Relaxed crystal structures

YBiMgSiO6 (Pc), relaxed in r2SCAN:
{"group": "Pn", "cell": {"a": 7.498, "b": 5.408, "c": 5.277, "beta": 89.99}, "sites": [["Y", "2a", 0, 0.8055, 0.987], ["Bi", "2a", -0.0005, 0.2922, 0.5058], ["Mg", "2a", 0.2502, 0.7448, 0.4996], ["Si", "2a", 0.7522, 0.7496, 0.5001], ["O", "2a", 0.0184, 0.225, 0.0723], ["O", "2a", 0.9837, 0.733, 0.4127], ["O", "2a", 0.2147, 0.051, 0.7322], ["O", "2a", 0.7927, 0.0196, 0.6972], ["O", "2a", 0.2066, 0.5284, 0.819], ["O", "2a", 0.7949, 0.5641, 0.7774]]}

YBiAl2O6 (P21/m), relaxed in r2SCAN:
{"group": "P2_1/m", "cell": {"a": 5.349, "b": 7.461, "c": 5.269, "beta": 90.26}, "sites": [["Y", "2e", 0.0447, 0.25, 0.9917], ["Bi", "2e", 0.5391, 0.25, 0.5114], ["Al", "2c", 0, 0, 0.5], ["Al", "2b", 0.5, 0, 0], ["O", "2e", 0.4758, 0.25, 0.0688], ["O", "2e", 0.99, 0.25, 0.4193], ["O", "4f", 0.281, 0.0389, 0.7187], ["O", "4f", 0.791, 0.0411, 0.7914]]}

YBi(BO3)2 (Pmn21), relaxed in r2SCAN:
{"group": "Pmn2_1", "cell": {"a": 5.03, "b": 5.676, "c": 7.868}, "sites": [["Y", "2a", 0, 0.5111, 0.415], ["Bi", "2a", 0, 0.0057, 0.0897], ["B", "2a", 0, 0.665, 0.768], ["B", "2a", 0, 0.1801, 0.7338], ["O", "2a", 0, 0.6465, 0.9404], ["O", "2a", 0, 0.1657, 0.5612], ["O", "4b", 0.2347, 0.6572, 0.6794], ["O", "4b", 0.2353, 0.1747, 0.8225]]}

YBiAlRhO6 (P-1), relaxed in r2SCAN:
{"group": "P-1", "cell": {"a": 5.553, "b": 7.592, "c": 5.32, "alpha": 89.28, "beta": 89.99, "gamma": 90.34}, "sites": [["Y", "2i", 0.061, 0.2489, 0.9838], ["Bi", "2i", 0.5549, 0.2511, 0.5126], ["Al", "1b", 0, 0, 0.5], ["Al", "1e", 0.5, 0.5, 0], ["Rh", "1d", 0.5, 0, 0], ["Rh", "1g", 0, 0.5, 0.5], ["O", "2i", 0.4631, 0.2598, 0.0942], ["O", "2i", 0.9779, 0.2402, 0.3957], ["O", "2i", 0.2814, 0.0544, 0.6947], ["O", "2i", 0.3045, 0.4511, 0.7108], ["O", "2i", 0.8151, 0.0448, 0.7994], ["O", "2i", 0.7944, 0.4506, 0.8206]]}
